Relaxed crystal structures

CaLaFeO4 (I4mm), relaxed in r2SCAN+U:
{"group": "I4mm", "cell": {"a": 3.84, "c": 12.391}, "sites": [["Fe", "2a", 0, 0, 0.003], ["La", "2a", 0, 0, 0.3491], ["Ca", "2a", 0, 0, 0.6335], ["O", "4b", 0, 0.5, -0.0104], ["O", "2a", 0, 0, 0.1627], ["O", "2a", 0, 0, 0.8163]]}

CaLaFeO4 (Aem2), relaxed in r2SCAN+U:
{"group": "Aem2", "cell": {"a": 5.545, "b": 5.425, "c": 12.229}, "sites": [["Fe", "4c", 0.2513, 0.25, 0.003], ["La", "4c", 0.2364, 0.25, 0.3483], ["Ca", "4c", 0.2674, 0.25, 0.6332], ["O", "4a", 0, 0, 0.0069], ["O", "4b", 0.5, 0, -0.0245], ["O", "4c", 0.3111, 0.25, 0.1629], ["O", "4c", 0.1961, 0.25, 0.817]]}

YFeO3 (P63/mmc), relaxed in r2SCAN+U:
{"group": "P6_3/mmc", "cell": {"a": 3.525, "c": 11.72}, "sites": [["Y", "2a", 0, 0, 0], ["Fe", "2c", "1/3", "2/3", 0.25], ["O", "2b", 0, 0, 0.25], ["O", "4f", "1/3", "2/3", 0.0856]]}

Ca2FeO3 (P-3m1), relaxed in r2SCAN+U:
{"group": "P-3m1", "cell": {"a": 3.305, "c": 7.854}, "sites": [["Fe", "1a", 0, 0, 0], ["O", "2d", "1/3", "2/3", 0.1452], ["Ca", "2d", "2/3", "1/3", 0.3212], ["O", "1b", 0, 0, 0.5]]}

Ca2FeO3 (C2/m), relaxed in r2SCAN+U:
{"group": "C2/m", "cell": {"a": 5.773, "b": 3.251, "c": 7.953, "beta": 90.08}, "sites": [["Ca", "4i", 0.333, 0, 0.323], ["Fe", "2a", 0, 0, 0], ["O", "2c", 0, 0, 0.5], ["O", "4i", 0.3379, 0, 0.8496]]}

Ca9FeO10 (R-3m), relaxed in r2SCAN+U:
{"group": "R-3m", "cell": {"a": 3.365, "c": 81.665}, "sites": [["Fe", "3a", 0, 0, 0], ["Ca", "3b", 0, 0, 0.5], ["Ca", "6c", 0, 0, 0.0986], ["Ca", "6c", 0, 0, 0.2007], ["Ca", "6c", 0, 0, 0.3029], ["Ca", "6c", 0, 0, 0.3979], ["O", "6c", 0, 0, 0.0475], ["O", "6c", 0, 0, 0.1496], ["O", "6c", 0, 0, 0.2518], ["O", "6c", 0, 0, 0.3471], ["O", "6c", 0, 0, 0.4489]]}

Ba2FeO3 (P-3m1), relaxed in r2SCAN+U:
{"group": "P-3m1", "cell": {"a": 3.628, "c": 8.785}, "sites": [["Fe", "1a", 0, 0, 0], ["O", "2d", "1/3", "2/3", 0.1165], ["Ba", "2d", "2/3", "1/3", 0.3067], ["O", "1b", 0, 0, 0.5]]}
